Relaxed surfaces of LaAs2Ba2Cl (P-3m1)

Miller indices refer to the conventional cell with roughly a = 4.6 Å, c = 11.3 Å. A slab's termination, or an adsorbate's site, needn't be the most stable one. Unless it was free, the lattice is the bulk crystal's, which may come from another functional.

A (0001) slab (4 As, 4 Ba, 2 Cl and 2 La atoms), relaxed in r2SCAN:
12
Lattice="4.5769 0 0 0 7.9274 0 0 0 27.0798" pbc="T T F"
Cl 0 0.058 8.212
Ba 2.288 6.725 9.949
Ba 0 2.535 10.086
As 0 5.277 11.769
As 2.288 1.328 11.861
La 2.288 4.011 13.499
La 0 7.88 13.581
As 0 2.635 15.219
As 2.288 6.614 15.311
Ba 2.288 1.429 16.993
Ba 0 5.166 17.131
Cl 2.288 3.905 18.868

A (0001) slab (2 As, 2 Ba, 1 Cl and 1 La atoms), relaxed in r2SCAN with the first 2 atoms held:
6
Lattice="4.5769 0 0 -2.2884 3.9637 0 0 0 24.9548" pbc="T T F"
La 0 0 11.415
As 0 2.642 13.142
Ba 0 2.642 7.899
As 2.288 1.321 9.516
Ba 2.288 1.321 15.235
Cl 0 0 16.725

A (01-12) slab (10 As, 10 Ba, 5 Cl and 5 La atoms), relaxed in r2SCAN:
30
Lattice="4.5769 0 0 0 13.7868 0 0 0 29.0534" pbc="T T F"
Ba 2.288 7.18 7.888
As 0 9.317 8.045
Ba 2.288 2.005 8.146
Cl 0 4.666 8.055
As 0 13.57 8.237
La 2.288 11.516 8.291
Cl 2.288 6.859 11.171
Ba 0 9.336 11.214
Ba 0 4.361 11.349
As 2.288 11.571 11.296
La 0 13.78 11.33
As 2.288 2.14 11.355
As 0 0.104 14.489
La 2.288 2.279 14.527
Cl 0 9.173 14.527
Ba 2.288 11.678 14.459
As 0 4.454 14.564
Ba 2.288 6.667 14.595
Ba 0 0.197 17.704
As 2.288 2.418 17.699
La 0 4.565 17.724
As 2.288 6.774 17.758
Ba 0 9.009 17.839
Cl 2.288 11.486 17.882
As 0 4.775 20.816
La 2.288 6.829 20.762
Ba 2.288 2.554 20.908
As 0 9.028 21.008
Cl 0 13.679 20.999
Ba 2.288 11.165 21.165

A (01-13) slab (20 As, 20 Ba, 10 Cl and 10 La atoms), relaxed in r2SCAN:
60
Lattice="9.1537 0 0 -2.2884 16.3899 0 0 0 29.4393" pbc="T T F"
Cl 0 3.45 8.021
Ba 2.188 1.228 8.53
Ba 6.965 1.228 8.53
As 2.289 15.535 9.062
As 6.864 15.469 9.109
La 0.017 13.52 9.556
La 4.558 13.521 9.555
As 6.87 11.343 9.739
As 2.284 11.341 9.752
Ba -0.004 9.212 9.95
Ba 4.58 9.225 9.972
Cl 2.325 6.835 10.609
Cl 6.83 6.835 10.61
Ba 0 4.31 11.091
Ba 4.577 4.347 11.267
As 2.3 2.125 11.622
As 6.854 2.125 11.623
La 4.577 0.017 12.048
La 6.865 16.383 12.075
As 0.002 14.213 12.479
As 4.574 14.212 12.477
Ba 6.865 12.012 12.839
Ba 2.288 12.011 12.851
Cl -0.001 9.575 13.229
Cl 4.578 9.581 13.242
Ba 2.272 7.181 13.873
Ba 6.882 7.181 13.874
As 0 4.994 14.304
As 4.577 5.007 14.33
La 2.288 2.876 14.72
La 6.865 2.876 14.72
As 0 0.745 15.109
As 4.577 0.758 15.135
Ba 0.016 14.96 15.567
Ba 4.56 14.96 15.565
Cl 2.289 12.566 16.21
Cl 6.864 12.561 16.197
Ba 0 10.13 16.589
Ba 4.577 10.129 16.6
As 2.286 7.928 16.961
As 6.868 7.929 16.963
La 0 5.735 17.391
La 4.577 5.759 17.364
As 2.277 3.627 17.817
As 6.877 3.626 17.816
Ba 0 1.404 18.172
Ba 4.577 1.442 18.348
Cl -0.037 15.306 18.83
Cl 4.613 15.306 18.829
Ba 2.292 12.929 19.489
Ba 6.862 12.916 19.467
As 0.004 10.8 19.688
As 4.572 10.798 19.7
La 2.271 8.621 19.884
La 6.884 8.62 19.885
As 4.578 6.672 20.331
As -0.001 6.606 20.377
Ba 2.389 4.524 20.91
Ba 6.766 4.523 20.91
Cl 4.577 2.302 21.418

A (01-11) slab (16 As, 16 Ba, 8 Cl and 8 La atoms), relaxed in r2SCAN:
48
Lattice="9.1537 0 0 -2.2884 11.9559 0 0 0 30.7581" pbc="T T F"
Cl 0.003 5.756 8.132
Ba 2.181 7.943 8.442
Ba 6.973 7.938 8.444
As 4.58 9.831 9.176
As -0.003 9.951 9.198
La 2.302 11.911 10.048
La 6.852 11.917 10.043
As 2.301 1.901 10.529
As 6.853 1.907 10.531
Ba 0.003 4.098 10.849
Ba 4.574 4.06 11.025
Cl 2.31 6.61 11.476
Cl 6.844 6.607 11.48
Ba 4.576 8.985 12.231
Ba 0.001 9.006 12.26
As 2.29 11.124 12.946
As 6.864 11.127 12.939
La 2.278 1.302 13.549
La 6.875 1.298 13.566
As -0.001 3.389 14.112
As 4.577 3.384 14.132
Ba 2.278 5.512 14.728
Ba 6.876 5.514 14.727
Cl -0.003 7.95 15.373
Cl 4.58 7.949 15.385
Ba 2.299 10.386 16.03
Ba 6.855 10.384 16.031
As 2.288 0.558 16.626
As 6.866 0.553 16.646
La -0.01 2.644 17.192
La 4.587 2.64 17.209
As 2.287 4.774 17.812
As 6.867 4.772 17.819
Ba 0.001 6.913 18.527
Ba 4.576 6.892 18.498
Cl 2.267 9.289 19.282
Cl 6.887 9.291 19.278
Ba 0.003 11.838 19.733
Ba 4.574 11.8 19.909
As 0.012 2.036 20.227
As 4.564 2.041 20.229
La 2.275 3.987 20.71
La 6.879 3.981 20.716
As 4.58 5.947 21.56
As -0.003 6.067 21.582
Ba 2.396 7.955 22.316
Ba 6.758 7.96 22.314
Cl 4.574 10.142 22.626
